Relaxed surfaces of Ta5Zn (P21/m)

Miller indices refer to the conventional cell with roughly a = 4.6 Å, b = 3.4 Å, c = 67.8 Å, beta = 90.4°. A slab's termination, or an adsorbate's site, needn't be the most stable one. Unless it was free, the lattice is the bulk crystal's, which may come from another functional.

A (001) slab (50 Ta and 10 Zn atoms), relaxed in r2SCAN:
60
Lattice="3.3803 0 0 0 4.5687 0 0 0 80.6278" pbc="T T F"
Zn 2.535 0.002 7.521
Zn 0.845 2.282 7.565
Ta 0.845 0.001 9.574
Ta 2.535 2.286 9.642
Zn 2.535 0.001 11.779
Ta 0.845 2.286 11.794
Ta 0.845 0.001 14.013
Ta 2.535 2.285 14.014
Ta 2.535 0.001 16.349
Ta 0.845 2.285 16.291
Ta 2.535 2.285 18.638
Ta 0.845 0.001 18.707
Ta 2.535 0 20.985
Ta 0.845 2.285 20.975
Ta 0.845 0 23.2
Zn 2.535 2.285 23.198
Ta 2.535 0 25.416
Ta 0.845 2.285 25.422
Ta 0.845 0 27.696
Ta 2.535 2.284 27.763
Ta 2.535 0 30.043
Ta 0.845 2.284 30.108
Ta 0.845 0 32.388
Ta 2.535 2.284 32.39
Zn 2.535 0 34.611
Ta 0.845 2.284 34.606
Ta 0.845 0 36.833
Ta 2.535 2.284 36.826
Ta 0.845 2.284 39.129
Ta 2.535 0 39.154
Ta 0.845 0 41.474
Ta 2.535 2.284 41.499
Ta 2.535 0 43.795
Ta 0.845 2.284 43.802
Zn 0.845 0 46.016
Ta 2.535 2.284 46.022
Ta 2.535 0 48.24
Ta 0.845 2.284 48.238
Ta 2.535 2.284 50.52
Ta 0.845 0 50.584
Ta 2.535 0 52.932
Ta 0.845 2.284 52.864
Ta 0.845 0 55.212
Ta 2.535 2.284 55.206
Ta 2.535 0 57.428
Zn 0.845 2.284 57.43
Ta 0.845 4.568 59.642
Ta 2.535 2.284 59.653
Ta 2.535 4.568 61.921
Ta 0.845 2.284 61.99
Ta 2.535 2.283 64.337
Ta 0.845 4.568 64.279
Ta 0.845 2.283 66.614
Ta 2.535 4.568 66.615
Ta 2.535 2.283 68.834
Zn 0.845 4.567 68.849
Ta 0.845 2.283 70.986
Ta 2.535 4.568 71.054
Zn 2.535 2.286 73.063
Zn 0.845 4.567 73.107
